Relaxed structures: P-3m1 CaZn2P2(0001) on F-43m AlP(111)B

4 cells of CaZn2P2(0001) on 4 of AlP(111)B, with [1-210] along [10-1]; the film is strained by −3.5% and −3.5% in the plane and +2.1% along its normal. The learned potential PET-MAD placed the film on the substrate, for up to three pairs of terminations. DFT then relaxed up to 6 Å on each side of the interface, with the rest of the substrate held and the rest of the film rigid, and the same atoms of each slab alone.

The interface (28 Al, 16 Ca, 60 P and 32 Zn atoms), relaxed in r2SCAN+rVV10:
136
Lattice="7.7267 0 0 -3.8633 6.6915 0 0 0 60.48" pbc="T T F"
Al 3.864 2.393 6.608
Al -2.07 5.498 6.608
Al 2.07 5.498 6.606
P 3.864 0.002 6.728
P 0.001 0.213 6.672
P -1.747 3.24 6.671
P 1.749 3.242 6.673
Al 0.004 0.006 9.048
Al -1.924 3.343 9.048
Al 1.93 3.344 9.049
Al 3.868 0 9.156
P 1.926 1.122 9.888
P 5.808 1.121 9.887
P 0.003 4.45 9.887
P 3.867 4.461 9.885
Al 1.932 1.115 12.247
Al 5.795 1.115 12.247
Al 0 4.461 12.247
Al 3.863 4.461 12.247
P 0 2.231 13.036
P 3.863 2.231 13.036
P -1.932 5.576 13.036
P 1.932 5.576 13.036
Al 0 2.231 15.402
Al 3.863 2.231 15.402
Al -1.932 5.576 15.402
Al 1.932 5.576 15.402
P 0 0 16.19
P 3.863 0 16.19
P -1.932 3.346 16.19
P 1.932 3.346 16.19
Al 0 0 18.556
Al 3.863 0 18.556
Al -1.932 3.346 18.556
Al 1.932 3.346 18.556
P 1.932 1.115 19.345
P 5.795 1.115 19.345
P 0 4.461 19.345
P 3.863 4.461 19.345
Al 1.929 1.118 21.701
Al 5.792 1.105 21.712
Al 0.009 4.471 21.712
Al 3.848 4.471 21.712
P -0.004 2.234 22.462
P 3.861 2.235 22.462
P -1.935 5.578 22.462
P 1.927 5.58 22.6
Al -0.072 2.274 24.81
Al 3.93 2.276 24.809
Al -1.935 5.499 24.809
Al 1.928 5.581 25.007
P 0.058 0.04 25.703
P 3.798 0.04 25.703
P 1.928 3.28 25.703
P -1.935 3.35 25.723
Al 1.927 1.121 26.767
Zn 5.788 3.354 28.131
Zn 1.925 3.495 28.285
Zn 0.115 6.629 28.285
Zn 3.734 6.628 28.285
P 1.926 1.123 29.011
P 5.79 1.16 29
P -0.038 4.45 29
P 3.891 4.449 28.999
Ca -0.044 2.261 30.815
Ca 3.896 2.261 30.815
Ca -1.938 5.54 30.815
Ca 1.926 5.584 30.799
P -0.002 0.009 32.645
P 3.855 0.009 32.645
P 1.927 3.35 32.645
P -1.937 3.353 32.667
Zn 1.928 1.122 33.387
Zn 5.791 1.122 33.387
Zn -0.004 4.468 33.387
Zn 3.86 4.468 33.387
Zn -0.003 0.007 35.17
Zn 3.86 0.007 35.17
Zn -1.935 3.353 35.17
Zn 1.928 3.353 35.17
P 1.928 1.122 35.924
P 5.792 1.122 35.924
P -0.003 4.468 35.924
P 3.86 4.468 35.924
Ca -0.003 2.237 37.745
Ca 3.86 2.237 37.745
Ca -1.935 5.583 37.745
Ca 1.928 5.583 37.745
P -0.004 0.007 39.567
P 3.86 0.007 39.567
P -1.935 3.352 39.567
P 1.928 3.352 39.567
Zn 1.928 1.122 40.321
Zn 5.791 1.122 40.321
Zn -0.004 4.468 40.321
Zn 3.86 4.468 40.321
Zn -0.003 0.007 42.104
Zn 3.86 0.007 42.104
Zn -1.935 3.353 42.104
Zn 1.928 3.353 42.104
P 1.928 1.122 42.858
P 5.792 1.122 42.858
P -0.003 4.468 42.858
P 3.86 4.468 42.858
Ca -0.003 2.237 44.679
Ca 3.86 2.237 44.679
Ca -1.935 5.583 44.679
Ca 1.928 5.583 44.679
P -0.004 0.007 46.501
P 3.86 0.007 46.501
P -1.935 3.352 46.501
P 1.928 3.352 46.501
Zn 1.928 1.122 47.255
Zn 5.791 1.122 47.255
Zn -0.004 4.468 47.255
Zn 3.86 4.468 47.255
Zn -0.003 0.007 49.037
Zn 3.86 0.007 49.037
Zn -1.935 3.353 49.037
Zn 1.928 3.353 49.037
P 1.929 1.122 49.783
P 5.792 1.122 49.783
P -0.003 4.467 49.783
P 3.86 4.467 49.783
Ca -0.003 2.236 51.588
Ca 3.861 2.236 51.588
Ca -1.935 5.582 51.588
Ca 1.929 5.582 51.588
P -0.003 0.005 53.53
P 3.86 0.005 53.53
P -1.935 3.35 53.53
P 1.929 3.35 53.53
Zn 1.929 1.12 53.939
Zn 5.792 1.12 53.939
Zn -0.003 4.466 53.939
Zn 3.861 4.466 53.939

The strained slab of P-3m1 CaZn2P2(0001) alone (16 Ca, 32 P and 32 Zn atoms), relaxed in r2SCAN+rVV10:
80
Lattice="7.7267 0 0 -3.8633 6.6915 0 0 0 40.32" pbc="T T F"
Zn -0.009 0.014 7.433
Zn 3.855 0.014 7.433
Zn -1.94 3.36 7.433
Zn 1.923 3.36 7.433
P 1.924 1.13 7.851
P 5.787 1.13 7.852
P -0.008 4.476 7.852
P 3.855 4.476 7.852
Ca -0.009 2.245 9.774
Ca 3.855 2.245 9.774
Ca -1.94 5.59 9.773
Ca 1.923 5.59 9.774
P -0.008 0.015 11.589
P 3.855 0.015 11.589
P -1.94 3.36 11.589
P 1.923 3.36 11.589
Zn 1.923 1.13 12.335
Zn 5.787 1.13 12.335
Zn -0.008 4.475 12.335
Zn 3.855 4.475 12.335
Zn -0.008 0.015 14.118
Zn 3.856 0.015 14.118
Zn -1.94 3.361 14.118
Zn 1.924 3.361 14.118
P 1.924 1.13 14.872
P 5.787 1.13 14.872
P -0.008 4.476 14.872
P 3.855 4.476 14.872
Ca -0.008 2.245 16.693
Ca 3.855 2.245 16.693
Ca -1.94 5.591 16.693
Ca 1.924 5.591 16.693
P -0.008 0.014 18.515
P 3.855 0.014 18.515
P -1.94 3.36 18.515
P 1.923 3.36 18.515
Zn 1.923 1.13 19.269
Zn 5.787 1.13 19.269
Zn -0.008 4.475 19.269
Zn 3.855 4.475 19.269
Zn -0.008 0.015 21.052
Zn 3.856 0.015 21.052
Zn -1.94 3.361 21.052
Zn 1.924 3.361 21.052
P 1.924 1.13 21.805
P 5.787 1.13 21.805
P -0.008 4.476 21.805
P 3.855 4.476 21.805
Ca -0.008 2.245 23.627
Ca 3.855 2.245 23.627
Ca -1.94 5.591 23.627
Ca 1.924 5.591 23.627
P -0.008 0.014 25.449
P 3.855 0.014 25.449
P -1.94 3.36 25.449
P 1.923 3.36 25.449
Zn 1.923 1.13 26.203
Zn 5.787 1.13 26.203
Zn -0.008 4.475 26.203
Zn 3.855 4.475 26.203
Zn -0.008 0.015 27.985
Zn 3.856 0.015 27.985
Zn -1.94 3.361 27.985
Zn 1.924 3.361 27.985
P 1.924 1.129 28.731
P 5.787 1.129 28.731
P -0.008 4.475 28.731
P 3.856 4.475 28.731
Ca -0.007 2.244 30.536
Ca 3.856 2.244 30.536
Ca -1.939 5.59 30.536
Ca 1.924 5.59 30.536
P -0.008 0.012 32.477
P 3.856 0.012 32.477
P -1.939 3.358 32.477
P 1.924 3.358 32.477
Zn 1.924 1.128 32.887
Zn 5.788 1.128 32.887
Zn -0.007 4.474 32.887
Zn 3.856 4.474 32.887

The interface (28 Al, 16 Ca, 60 P and 32 Zn atoms), relaxed in r2SCAN+rVV10:
136
Lattice="7.7267 0 0 -3.8633 6.6915 0 0 0 64" pbc="T T F"
P 0.002 4.452 7.115
Al -1.577 3.549 8.805
Al 1.579 3.544 8.81
Al -0.001 6.274 8.804
Al 7.723 0 9.336
P 1.998 1.148 9.476
P 5.725 1.151 9.476
P 3.862 4.387 9.475
P 0 4.456 10.25
Al 1.955 1.128 11.97
Al 5.772 1.128 11.971
Al 3.864 4.436 11.971
Al -0.001 4.461 12.446
P 0 2.231 12.863
P 3.863 2.231 12.863
P -1.932 5.576 12.863
P 1.932 5.576 12.863
Al 0 2.231 15.229
Al 3.863 2.231 15.229
Al -1.932 5.576 15.229
Al 1.932 5.576 15.229
P 0 0 16.018
P 3.863 0 16.018
P -1.932 3.346 16.018
P 1.932 3.346 16.018
Al 0 0 18.384
Al 3.863 0 18.384
Al -1.932 3.346 18.384
Al 1.932 3.346 18.384
P 1.932 1.115 19.172
P 5.795 1.115 19.172
P 0 4.461 19.172
P 3.863 4.461 19.172
Al 1.932 1.115 21.538
Al 5.795 1.115 21.538
Al 0 4.461 21.538
Al 3.863 4.461 21.538
P 0 2.231 22.327
P 3.863 2.231 22.327
P -1.932 5.576 22.327
P 1.932 5.576 22.327
Al -0.002 2.215 24.696
Al 3.861 2.229 24.694
Al -1.946 5.581 24.696
Al 1.941 5.581 24.696
P -1.924 3.35 25.478
P 1.919 3.35 25.478
P -0.003 6.678 25.477
P 3.861 6.689 25.485
Al 3.859 0.463 27.775
Al 2.332 3.109 27.776
Al 5.388 3.11 27.776
Al 3.859 6.688 27.849
P 1.871 1.079 28.777
P 5.847 1.079 28.776
P 3.859 4.523 28.777
Zn 1.957 1.117 31.184
Zn 5.77 1.119 31.183
Zn 3.865 4.421 31.184
Zn -0.001 4.45 31.45
P -0.006 2.215 31.933
P -1.943 5.572 31.934
P 1.931 5.573 31.932
P 3.857 2.223 31.99
Ca 3.856 6.684 33.732
Ca 3.856 0.007 33.762
Ca 1.937 3.331 33.762
Ca 5.775 3.331 33.762
P 1.922 1.106 35.639
P 5.791 1.106 35.639
P -0.007 4.453 35.64
P 3.856 4.456 35.639
Zn -0.009 2.224 36.366
Zn 3.854 2.224 36.366
Zn -1.941 5.569 36.366
Zn 1.923 5.569 36.366
Zn 1.923 1.109 38.148
Zn 5.787 1.109 38.148
Zn -0.008 4.455 38.148
Zn 3.855 4.455 38.148
P -0.009 2.224 38.902
P 3.855 2.224 38.902
P -1.94 5.57 38.902
P 1.923 5.57 38.902
Ca 1.923 3.339 40.724
Ca 5.786 3.339 40.724
Ca -0.009 6.685 40.724
Ca 3.855 6.685 40.724
P 1.923 1.108 42.546
P 5.786 1.108 42.546
P -0.009 4.454 42.546
P 3.854 4.454 42.546
Zn -0.009 2.224 43.299
Zn 3.854 2.224 43.299
Zn -1.941 5.569 43.299
Zn 1.923 5.569 43.299
Zn 1.923 1.109 45.082
Zn 5.787 1.109 45.082
Zn -0.008 4.455 45.082
Zn 3.855 4.455 45.082
P -0.009 2.224 45.836
P 3.855 2.224 45.836
P -1.94 5.57 45.836
P 1.923 5.57 45.836
Ca 1.923 3.339 47.657
Ca 5.786 3.339 47.657
Ca -0.009 6.685 47.657
Ca 3.855 6.685 47.657
P 1.923 1.108 49.479
P 5.786 1.108 49.479
P -0.009 4.454 49.479
P 3.854 4.454 49.479
Zn -0.009 2.224 50.233
Zn 3.854 2.224 50.233
Zn -1.941 5.569 50.233
Zn 1.923 5.569 50.233
Zn 1.923 1.109 52.016
Zn 5.787 1.109 52.016
Zn -0.008 4.455 52.016
Zn 3.855 4.455 52.016
P -0.008 2.223 52.761
P 3.855 2.223 52.761
P -1.94 5.569 52.761
P 1.923 5.569 52.761
Ca 1.924 3.338 54.566
Ca 5.787 3.338 54.566
Ca -0.008 6.684 54.566
Ca 3.855 6.684 54.566
P 1.923 1.106 56.508
P 5.787 1.106 56.508
P -0.008 4.452 56.508
P 3.855 4.452 56.508
Zn -0.008 2.222 56.918
Zn 3.855 2.222 56.918
Zn -1.94 5.568 56.918
Zn 1.924 5.568 56.918

The slab of F-43m AlP(111)B alone (28 Al and 28 P atoms), relaxed in r2SCAN+rVV10:
56
Lattice="7.7267 0 0 -3.8633 6.6915 0 0 0 35.84" pbc="T T F"
P 0.002 4.452 7.078
Al -1.577 3.549 8.768
Al 1.579 3.544 8.773
Al -0.001 6.274 8.767
Al 7.723 0 9.299
P 1.998 1.148 9.438
P 5.725 1.151 9.438
P 3.862 4.387 9.438
P 0 4.456 10.213
Al 1.955 1.128 11.933
Al 5.772 1.128 11.934
Al 3.864 4.436 11.934
Al -0.001 4.461 12.409
P 0 2.231 12.826
P 3.863 2.231 12.826
P -1.932 5.576 12.826
P 1.932 5.576 12.826
Al 0 2.231 15.192
Al 3.863 2.231 15.192
Al -1.932 5.576 15.192
Al 1.932 5.576 15.192
P 0 0 15.981
P 3.863 0 15.981
P -1.932 3.346 15.981
P 1.932 3.346 15.981
Al 0 0 18.346
Al 3.863 0 18.346
Al -1.932 3.346 18.346
Al 1.932 3.346 18.346
P 1.932 1.115 19.135
P 5.795 1.115 19.135
P 0 4.461 19.135
P 3.863 4.461 19.135
Al 1.932 1.115 21.501
Al 5.795 1.115 21.501
Al 0 4.461 21.501
Al 3.863 4.461 21.501
P 0 2.231 22.289
P 3.863 2.231 22.289
P -1.932 5.576 22.289
P 1.932 5.576 22.289
Al -0.003 2.211 24.657
Al 3.861 2.23 24.673
Al -1.951 5.586 24.657
Al 1.945 5.585 24.657
P 7.723 0 25.413
P -1.903 3.364 25.464
P 1.898 3.363 25.462
P -0.003 6.655 25.464
Al 7.72 0 27.774
Al 3.857 0.491 27.769
Al 2.352 3.099 27.768
Al 5.363 3.1 27.768
P 1.875 1.086 28.757
P 5.839 1.086 28.756
P 3.857 4.519 28.756
